Relaxed structures: Pm-3m CsPbCl3(100) on P4/nmm SmSF(001)

1 cell of CsPbCl3(100) on 2 of SmSF(001), with [001] along [110]; the film is strained by −2.8% and −2.8% in the plane and +1.2% along its normal. The learned potential PET-MAD placed the film on the substrate, for up to three pairs of terminations. DFT then relaxed up to 6 Å on each side of the interface, with the rest of the substrate held and the rest of the film rigid, and the same atoms of each slab alone.

The interface (12 Cl, 4 Cs, 12 F, 4 Pb, 12 S and 12 Sm atoms), relaxed in r2SCAN+rVV10:
56
Lattice="3.8662 3.8662 0 -3.8662 3.8662 0 0 0 56" pbc="T T F"
S -1.927 3.867 7.393
S 1.939 3.867 7.393
Sm 0.008 1.929 8.322
Sm 0.008 5.796 8.322
F -1.93 1.934 9.827
F -3.859 3.866 9.827
F 0.007 3.866 9.827
F -1.93 5.8 9.827
Sm -1.935 3.866 11.35
Sm 1.931 3.866 11.35
S 0 1.933 12.155
S 0 5.799 12.155
S -1.933 3.866 14.174
S 1.933 3.866 14.174
Sm 0 1.933 15.032
Sm 0 5.799 15.032
F 0 0 16.591
F -1.933 1.933 16.591
F 1.933 1.933 16.591
F 0 3.866 16.591
Sm -1.933 3.866 18.15
Sm 1.933 3.866 18.15
S 0 1.933 19.008
S 0 5.799 19.008
S -1.933 3.866 21.027
S 1.933 3.866 21.027
Sm 0.001 1.935 21.865
Sm 0.002 5.801 21.906
F 0.004 0.032 23.435
F -1.901 1.937 23.435
F 1.908 1.936 23.436
F 0.003 3.841 23.436
Sm -1.927 3.872 24.995
Sm 1.94 3.872 24.998
S 0.007 1.94 25.841
S 0.008 5.806 25.816
Cl 1.953 3.885 28.031
Cl -1.919 3.878 28.079
Pb -0.006 1.929 28.563
Cl -0.555 1.471 31.52
Cs -0.377 5.487 31.597
Pb -0.451 1.56 34.333
Cl -2.384 3.493 34.333
Cl 1.482 3.493 34.333
Cl -0.451 1.56 37.178
Cs -0.451 5.426 37.178
Pb -0.451 1.56 40.023
Cl -2.384 3.493 40.023
Cl 1.482 3.493 40.023
Cl -0.451 1.56 42.869
Cs -0.451 5.426 42.869
Cl -2.398 3.485 45.636
Cl 1.475 3.509 45.642
Pb -0.454 1.567 45.81
Cs -0.452 5.431 48.099
Cl -0.47 1.562 48.617

The strained slab of Pm-3m CsPbCl3(100) alone (12 Cl, 4 Cs and 4 Pb atoms), relaxed in r2SCAN+rVV10:
20
Lattice="3.8662 3.8662 0 -3.8662 3.8662 0 0 0 33.6" pbc="T T F"
Pb -0.38 1.623 6.882
Cl -2.312 3.556 7.34
Cl 1.553 3.556 7.342
Cl -0.379 1.623 9.594
Cs -0.376 5.489 9.699
Pb -0.379 1.628 12.464
Cl -2.312 3.561 12.464
Cl 1.554 3.561 12.464
Cl -0.379 1.628 15.309
Cs -0.379 5.494 15.309
Pb -0.379 1.628 18.154
Cl -2.312 3.561 18.154
Cl 1.554 3.561 18.154
Cl -0.379 1.628 21
Cs -0.379 5.494 21
Cl -2.326 3.553 23.767
Cl 1.547 3.576 23.773
Pb -0.382 1.635 23.941
Cs -0.38 5.499 26.23
Cl -0.398 1.629 26.748

The interface (12 Cl, 4 Cs, 12 F, 4 Pb, 12 S and 12 Sm atoms), relaxed in r2SCAN+rVV10:
56
Lattice="3.8662 3.8662 0 -3.8662 3.8662 0 0 0 53.76" pbc="T T F"
S -1.927 3.867 6.623
S 1.939 3.867 6.623
Sm 0.008 1.929 7.553
Sm 0.008 5.796 7.553
F -1.93 1.934 9.058
F -3.859 3.866 9.058
F 0.007 3.866 9.058
F -1.93 5.8 9.058
Sm -1.935 3.866 10.581
Sm 1.931 3.866 10.581
S 0 1.933 11.385
S 0 5.799 11.385
S -1.933 3.866 13.404
S 1.933 3.866 13.404
Sm 0 1.933 14.262
Sm 0 5.799 14.262
F 0 0 15.822
F -1.933 1.933 15.822
F 1.933 1.933 15.822
F 0 3.866 15.822
Sm -1.933 3.866 17.381
Sm 1.933 3.866 17.381
S 0 1.933 18.239
S 0 5.799 18.239
S -1.933 3.866 20.258
S 1.933 3.866 20.258
Sm 0 1.933 21.114
Sm -0.001 5.799 21.114
F -1.932 1.941 22.661
F -3.854 3.866 22.661
F -0.006 3.866 22.661
F -1.932 5.789 22.66
Sm 1.937 3.864 24.055
Sm -1.928 3.865 24.403
S 0.006 1.932 25.15
S 0.004 5.799 25.151
Cl -1.927 3.865 27.374
Cs 1.976 3.86 27.959
Pb -1.895 3.861 30.216
Cl 0.04 1.927 30.458
Cl 0.04 5.794 30.458
Cl -1.895 3.861 33.072
Cs 1.971 3.861 33.072
Cl 0.038 1.928 35.917
Pb -1.895 3.861 35.917
Cl 0.038 5.794 35.917
Cl -1.895 3.861 38.762
Cs 1.971 3.861 38.762
Cl 0.038 1.928 41.607
Pb -1.895 3.861 41.607
Cl 0.038 5.794 41.607
Cs 1.973 3.853 44.382
Cl -1.897 3.854 44.491
Cl 0.035 1.921 46.745
Cl 0.035 5.789 46.742
Pb -1.898 3.857 47.222

The strained slab of Pm-3m CsPbCl3(100) alone (12 Cl, 4 Cs and 4 Pb atoms), relaxed in r2SCAN+rVV10:
20
Lattice="3.8662 3.8662 0 -3.8662 3.8662 0 0 0 33.6" pbc="T T F"
Cl -1.906 3.877 6.878
Cs 1.989 3.86 7.404
Pb -1.886 3.869 9.689
Cl 0.04 1.928 9.841
Cl 0.055 5.795 9.84
Cl -1.884 3.867 12.599
Cs 1.982 3.867 12.599
Cl 0.049 1.934 15.444
Pb -1.884 3.867 15.444
Cl 0.049 5.8 15.444
Cl -1.884 3.867 18.289
Cs 1.982 3.867 18.289
Cl 0.049 1.934 21.134
Pb -1.884 3.867 21.134
Cl 0.049 5.8 21.134
Cs 1.984 3.859 23.909
Cl -1.886 3.86 24.018
Cl 0.046 1.927 26.272
Cl 0.046 5.795 26.269
Pb -1.887 3.863 26.75
